Relaxed structures: W(110) on LiTaO3(10−10) (lithium niobate structure)

The metal film is strained to fit the substrate, and the learned potential PET-MAD placed it. DFT then relaxed the substrate's upper half and the film's two nearest planes, with the rest of the film rigid.

The substrate's slab alone (24 Li, 72 O and 24 Ta atoms), relaxed in r2SCAN+rVV10:
120
Lattice="-1.7823 4.7951 0 -25.8014 -9.5902 0 0 0 28.3678" pbc="T T F"
O -19.264 -6.69 5.5
O -27.188 -5.12 5.5
O -6.363 -1.895 5.5
O -14.288 -0.325 5.5
Li -17.438 -6.438 6.149
Li -25.642 -4.116 6.149
Li -4.537 -1.643 6.149
Li -12.741 0.679 6.149
O -23.817 -7.052 6.429
O -17.973 -3.023 6.428
O -10.917 -2.257 6.429
O -5.072 1.772 6.428
O -22.327 -4.629 6.499
O -15.262 -3.885 6.499
O -9.426 0.166 6.499
O -2.361 0.91 6.499
Ta -13.714 -4.887 6.781
Ta -21.809 -2.86 6.781
Ta -0.813 -0.091 6.781
Ta -8.908 1.935 6.781
Ta -23.27 -5.986 7.727
Ta -16.862 -3.474 7.727
Ta -10.369 -1.19 7.727
Ta -3.961 1.321 7.727
O -21.309 -6.739 7.792
O -8.408 -1.944 7.792
O -15.869 -1.622 7.793
O -2.968 3.173 7.793
O -25.638 -8.656 8.012
O -17.191 -5.362 7.999
O -24.752 -4.771 8
O -12.737 -3.861 8.012
O -20.4 -2.998 8.011
O -4.291 -0.567 7.999
O -11.852 0.025 8
O -7.499 1.798 8.011
Li -20.484 -4.957 8.21
Li -14.081 -2.434 8.211
Li -7.583 -0.162 8.21
Li -1.18 2.362 8.211
O -23.642 -7.16 9.244
O -17.911 -2.828 9.244
O -10.741 -2.365 9.244
O -5.011 1.967 9.244
O -22.039 -4.769 9.415
O -15.135 -3.591 9.415
O -9.138 0.026 9.415
O -2.234 1.204 9.415
Ta -24.331 -9.044 9.463
Li -21.536 -8.005 9.463
Ta -17.88 -6.646 9.463
Li -15.085 -5.607 9.463
Ta -11.43 -4.249 9.463
Li -8.635 -3.21 9.463
Ta -4.98 -1.851 9.463
Li -2.185 -0.812 9.463
O -26.43 -6.122 9.662
O -19.344 -5.434 9.662
O -13.529 -1.327 9.662
O -6.443 -0.639 9.662
Li -11.787 -1.562 10.63
Li -24.557 -6.358 10.653
Li -18.071 -4.027 10.7
Li -5.162 0.784 10.661
O -7.288 1.601 10.724
O -25.621 -8.401 10.756
O -16.877 -5.604 10.822
O -24.665 -4.399 10.82
O -12.714 -3.638 10.755
O -20.235 -3.167 10.768
O -3.986 -0.783 10.822
O -11.765 0.386 10.808
Ta -20.978 -5.073 10.887
Ta -14.521 -2.681 10.9
Ta -8.06 -0.276 10.882
Ta -1.629 2.129 10.884
O -21.272 -6.963 11.084
O -8.608 -2.128 11.112
O -15.963 -1.427 11.082
O -3.15 3.292 11.07
O -26.536 -6.161 12.323
O -19.443 -5.39 12.316
O -22.11 -4.418 12.332
O -14.97 -3.878 12.338
Li -21.291 -2.481 12.261
O -13.417 -1.492 12.304
O -6.556 -0.731 12.314
O -9.142 0.457 12.317
O -2.079 0.894 12.336
O -23.799 -7.188 12.417
Li -14.642 0 12.357
Ta -22.066 -8.191 12.548
Ta -10.928 1.349 12.531
O -5.165 1.88 12.455
Ta -4.495 3.775 12.514
O -18.054 -2.867 12.55
Ta -17.32 -1.013 12.559
O -11.072 -3.099 12.939
Li -0.207 0.088 12.941
Li -8.352 2.16 13.238
Ta -25.135 -6.453 13.467
Ta -18.515 -4.379 13.549
Ta -5.73 0.433 13.463
O -21.361 -7.047 13.742
Ta -12.17 -1.764 13.659
O -16.001 -1.33 13.736
O -3.193 3.443 13.741
O -8.492 -2.279 13.76
O -11.139 -0.204 13.85
O -16.897 -5.274 13.907
O -24.549 -4.694 13.887
O -4.121 -0.497 13.865
Li -8.731 -0.423 14.115
Li -2.027 1.986 14.078
Li -21.267 -5.207 14.167
Li -14.903 -2.703 14.339
O -25.886 -7.706 14.528
O -7.147 0.902 14.498
O -19.759 -4.129 14.802
O -13.153 -2.391 15.004

The substrate's slab alone (24 Li, 72 O and 24 Ta atoms), relaxed in r2SCAN+rVV10:
120
Lattice="-1.7823 4.7951 0 -25.8014 -9.5902 0 0 0 28.3678" pbc="T T F"
O -19.264 -6.69 5.5
O -27.188 -5.12 5.5
O -6.363 -1.895 5.5
O -14.288 -0.325 5.5
Li -17.438 -6.438 6.149
Li -25.642 -4.116 6.149
Li -4.537 -1.643 6.149
Li -12.741 0.679 6.149
O -23.817 -7.052 6.429
O -17.973 -3.023 6.428
O -10.917 -2.257 6.429
O -5.072 1.772 6.428
O -22.327 -4.629 6.499
O -15.262 -3.885 6.499
O -9.426 0.166 6.499
O -2.361 0.91 6.499
Ta -13.714 -4.887 6.781
Ta -21.809 -2.86 6.781
Ta -0.813 -0.091 6.781
Ta -8.908 1.935 6.781
Ta -23.27 -5.986 7.727
Ta -16.862 -3.474 7.727
Ta -10.369 -1.19 7.727
Ta -3.961 1.321 7.727
O -21.309 -6.739 7.792
O -8.408 -1.944 7.792
O -15.869 -1.622 7.793
O -2.968 3.173 7.793
O -25.638 -8.656 8.012
O -17.191 -5.362 7.999
O -24.752 -4.771 8
O -12.737 -3.861 8.012
O -20.4 -2.998 8.011
O -4.291 -0.567 7.999
O -11.852 0.025 8
O -7.499 1.798 8.011
Li -20.484 -4.957 8.21
Li -14.081 -2.434 8.211
Li -7.583 -0.162 8.21
Li -1.18 2.362 8.211
O -23.642 -7.16 9.244
O -17.911 -2.828 9.244
O -10.741 -2.365 9.244
O -5.011 1.967 9.244
O -22.039 -4.769 9.415
O -15.135 -3.591 9.415
O -9.138 0.026 9.415
O -2.234 1.204 9.415
Ta -24.331 -9.044 9.463
Li -21.536 -8.005 9.463
Ta -17.88 -6.646 9.463
Li -15.085 -5.607 9.463
Ta -11.43 -4.249 9.463
Li -8.635 -3.21 9.463
Ta -4.98 -1.851 9.463
Li -2.185 -0.812 9.463
O -26.43 -6.122 9.662
O -19.344 -5.434 9.662
O -13.529 -1.327 9.662
O -6.443 -0.639 9.662
Li -24.575 -6.365 10.706
Li -18.093 -4.034 10.702
Li -11.674 -1.57 10.706
Li -5.192 0.761 10.702
O -25.627 -8.427 10.765
O -16.887 -5.601 10.825
O -24.678 -4.392 10.825
O -12.727 -3.632 10.765
O -20.241 -3.164 10.765
O -3.986 -0.806 10.825
O -11.777 0.403 10.825
O -7.34 1.631 10.765
Ta -20.981 -5.07 10.891
Ta -14.531 -2.672 10.891
Ta -8.08 -0.275 10.891
Ta -1.63 2.123 10.891
O -21.296 -6.96 11.079
O -8.395 -2.165 11.079
O -16.002 -1.445 11.079
O -3.101 3.35 11.079
O -26.47 -6.214 12.306
O -19.436 -5.394 12.304
Li -13.066 -4.824 12.294
O -22.108 -4.421 12.329
O -14.964 -3.897 12.33
Li -21.279 -2.485 12.291
O -13.569 -1.419 12.306
O -6.535 -0.599 12.304
Li -0.165 -0.029 12.294
O -9.207 0.374 12.329
O -2.063 0.898 12.33
Li -8.379 2.31 12.291
O -18.118 -2.87 12.55
O -5.217 1.925 12.55
Ta -22.059 -8.165 12.56
O -23.834 -7.282 12.559
Ta -9.159 -3.37 12.56
O -10.934 -2.487 12.559
Ta -17.367 -1.033 12.56
Ta -4.467 3.762 12.56
Ta -25.139 -6.403 13.565
Ta -18.549 -4.382 13.561
Ta -12.238 -1.608 13.565
Ta -5.648 0.413 13.561
O -21.304 -7.028 13.729
O -8.403 -2.233 13.729
O -16.051 -1.393 13.729
O -3.15 3.403 13.729
O -16.917 -5.258 13.916
O -24.463 -4.68 13.915
O -4.016 -0.463 13.916
O -11.563 0.115 13.915
Li -21.325 -5.191 14.187
Li -14.871 -2.797 14.19
Li -8.424 -0.396 14.187
Li -1.97 1.998 14.19
O -25.938 -7.402 14.806
O -19.808 -4.133 14.797
O -13.037 -2.606 14.806
O -6.907 0.662 14.797

The strained film alone (80 W atoms), relaxed in r2SCAN+rVV10:
80
Lattice="-1.7823 4.7951 0 -25.8014 -9.5902 0 0 0 28.3678" pbc="T T F"
W -24.866 -8.525 16.986
W -22.464 -7.087 16.986
W -20.062 -5.648 16.986
W -24.556 -5.409 16.986
W -13.166 -4.45 16.986
W -17.66 -4.21 16.986
W -22.154 -3.97 16.986
W -10.764 -3.011 16.986
W -15.258 -2.771 16.986
W -19.752 -2.532 16.986
W -8.362 -1.573 16.986
W -12.856 -1.333 16.986
W -17.35 -1.093 16.986
W -1.466 -0.374 16.986
W -5.96 -0.134 16.986
W -10.454 0.106 16.986
W -3.559 1.305 16.986
W -8.053 1.544 16.986
W -1.157 2.743 16.986
W -5.651 2.983 16.986
W -20.212 -7.205 19.151
W -24.706 -6.965 19.151
W -17.811 -5.766 19.151
W -22.305 -5.526 19.151
W -26.799 -5.287 19.151
W -15.409 -4.328 19.151
W -19.903 -4.088 19.151
W -24.397 -3.848 19.151
W -8.513 -3.129 19.151
W -13.007 -2.889 19.151
W -17.501 -2.649 19.151
W -6.111 -1.69 19.151
W -10.605 -1.45 19.151
W -15.099 -1.211 19.151
W -3.709 -0.252 19.151
W -8.203 -0.012 19.151
W -12.697 0.228 19.151
W -1.307 1.187 19.151
W -5.801 1.427 19.151
W -3.399 2.865 19.151
W -24.862 -8.523 21.387
W -22.46 -7.084 21.387
W -20.058 -5.646 21.387
W -24.552 -5.406 21.387
W -13.162 -4.447 21.387
W -17.656 -4.207 21.387
W -22.15 -3.967 21.387
W -10.76 -3.008 21.387
W -15.254 -2.769 21.387
W -19.748 -2.529 21.387
W -8.358 -1.57 21.387
W -12.852 -1.33 21.387
W -17.346 -1.09 21.387
W -1.462 -0.371 21.387
W -5.956 -0.131 21.387
W -10.45 0.109 21.387
W -3.555 1.307 21.387
W -8.049 1.547 21.387
W -1.153 2.746 21.387
W -5.647 2.986 21.387
W -20.213 -7.204 23.622
W -24.707 -6.964 23.622
W -17.811 -5.765 23.622
W -22.305 -5.526 23.622
W -26.799 -5.286 23.622
W -15.409 -4.327 23.622
W -19.903 -4.087 23.622
W -24.397 -3.847 23.622
W -8.513 -3.128 23.622
W -13.007 -2.888 23.622
W -17.501 -2.649 23.622
W -6.111 -1.69 23.622
W -10.605 -1.45 23.622
W -15.099 -1.21 23.622
W -3.709 -0.251 23.622
W -8.203 -0.011 23.622
W -12.697 0.228 23.622
W -1.308 1.188 23.622
W -5.802 1.427 23.622
W -3.4 2.866 23.622
